Relaxed structures: Ag2CaSiS4

Biaxial strain was applied to Ag2CaSiS4 in the (001) plane. Positive strain is tensile. The atoms and the rest of the lattice relaxed, so that the only stress is the imposed one.

Ag2CaSiS4 (Pmn21), relaxed in LDA (GPAW):
{"group": "Pmn2_1", "cell": {"a": 8.417, "b": 6.538, "c": 6.263}, "sites": [["Ag", "4b", 0.2425, 0.794, 0.0052], ["Ca", "2a", 0, 0.6813, 0.5524], ["S", "2a", 0, 0.2868, 0.6724], ["S", "2a", 0, 0.6187, 0.1141], ["S", "4b", 0.2076, 0.1598, 0.1227], ["Si", "2a", 0, 0.3075, 0.0114]]}

Ag2CaSiS4 (Pmn21), -1.5% biaxial strain in the (001) plane, relaxed in r2SCAN (VASP):
{"group": "Pmn2_1", "cell": {"a": 8.397, "b": 6.627, "c": 6.595}, "sites": [["Ag", "4b", 0.2479, 0.8016, 0.0019], ["Ca", "2a", 0, 0.6711, 0.5306], ["S", "2a", 0, 0.2916, 0.6921], ["S", "2a", 0, 0.6187, 0.1119], ["S", "4b", 0.2073, 0.1682, 0.1266], ["Si", "2a", 0, 0.3127, 0.0144]]}

Ag2CaSiS4 (Pmn21), -1.5% biaxial strain in the (001) plane, relaxed in PBEsol (VASP):
{"group": "Pmn2_1", "cell": {"a": 8.331, "b": 6.538, "c": 6.515}, "sites": [["Ag", "4b", 0.2476, 0.8006, 0.0022], ["Ca", "2a", 0, 0.6692, 0.532], ["S", "2a", 0, 0.2855, 0.6874], ["S", "2a", 0, 0.6227, 0.1107], ["S", "4b", 0.2093, 0.165, 0.1286], ["Si", "2a", 0, 0.3111, 0.0143]]}

Ag2CaSiS4 (Pmn21), +1.5% biaxial strain in the (001) plane, relaxed in r2SCAN (VASP):
{"group": "Pmn2_1", "cell": {"a": 8.653, "b": 6.829, "c": 6.327}, "sites": [["Ag", "4b", 0.2404, 0.8019, 0.0124], ["Ca", "2a", 0, 0.6798, 0.5525], ["S", "2a", 0, 0.2946, 0.6733], ["S", "2a", 0, 0.6115, 0.1095], ["S", "4b", 0.2038, 0.1685, 0.1183], ["Si", "2a", 0, 0.3104, 0.0094]]}

Ag2CaSiS4 (Pmn21), +1.5% biaxial strain in the (001) plane, relaxed in PBEsol (VASP):
{"group": "Pmn2_1", "cell": {"a": 8.585, "b": 6.738, "c": 6.233}, "sites": [["Ag", "4b", 0.24, 0.7974, 0.0106], ["Ca", "2a", 0, 0.6801, 0.559], ["S", "2a", 0, 0.2898, 0.6678], ["S", "2a", 0, 0.6137, 0.1104], ["S", "4b", 0.2057, 0.1625, 0.119], ["Si", "2a", 0, 0.3075, 0.0098]]}

Ag2CaSiS4 (Pmn21), +3% biaxial strain in the (001) plane, relaxed in r2SCAN (VASP):
{"group": "Pmn2_1", "cell": {"a": 8.781, "b": 6.93, "c": 6.203}, "sites": [["Ag", "4b", 0.2382, 0.8048, 0.0188], ["Ca", "2a", 0, 0.6803, 0.5632], ["S", "2a", 0, 0.2955, 0.6643], ["S", "2a", 0, 0.6103, 0.1054], ["S", "4b", 0.2025, 0.1708, 0.1144], ["Si", "2a", 0, 0.3106, 0.0069]]}

Ag2CaSiS4 (Pmn21), +3% biaxial strain in the (001) plane, relaxed in PBEsol (VASP):
{"group": "Pmn2_1", "cell": {"a": 8.712, "b": 6.837, "c": 6.11}, "sites": [["Ag", "4b", 0.238, 0.7991, 0.0161], ["Ca", "2a", 0, 0.6816, 0.5704], ["S", "2a", 0, 0.2919, 0.659], ["S", "2a", 0, 0.6123, 0.107], ["S", "4b", 0.2045, 0.1639, 0.1148], ["Si", "2a", 0, 0.3074, 0.0078]]}

Ag2CaSiS4 (Pmn21), +3% biaxial strain in the (001) plane, relaxed in LDA (GPAW):
{"group": "Pmn2_1", "cell": {"a": 8.668, "b": 6.735, "c": 6.007}, "sites": [["Ag", "4b", 0.2378, 0.7968, 0.0161], ["Ca", "2a", 0, 0.6866, 0.5765], ["S", "2a", 0, 0.292, 0.654], ["S", "2a", 0, 0.6149, 0.1088], ["S", "4b", 0.2051, 0.1622, 0.1136], ["Si", "2a", 0, 0.3069, 0.0074]]}

Ag2CaSiS4 (Pmn21), +3% biaxial strain in the (001) plane, other dimensions held, relaxed in r2SCAN (VASP):
{"group": "Pmn2_1", "cell": {"a": 8.781, "b": 6.93, "c": 6.457}, "sites": [["Ag", "4b", 0.243, 0.809, 0.0141], ["Ca", "2a", 0, 0.6726, 0.5443], ["S", "2a", 0, 0.2946, 0.679], ["S", "2a", 0, 0.6138, 0.1041], ["S", "4b", 0.2029, 0.175, 0.12], ["Si", "2a", 0, 0.3138, 0.0104]]}

Ag2CaSiS4 (Pmn21), +3% biaxial strain in the (001) plane, other dimensions held, relaxed in PBEsol (VASP):
{"group": "Pmn2_1", "cell": {"a": 8.712, "b": 6.837, "c": 6.368}, "sites": [["Ag", "4b", 0.2427, 0.8053, 0.0127], ["Ca", "2a", 0, 0.6735, 0.5488], ["S", "2a", 0, 0.29, 0.6738], ["S", "2a", 0, 0.6169, 0.1037], ["S", "4b", 0.2047, 0.1691, 0.1218], ["Si", "2a", 0, 0.3111, 0.0108]]}
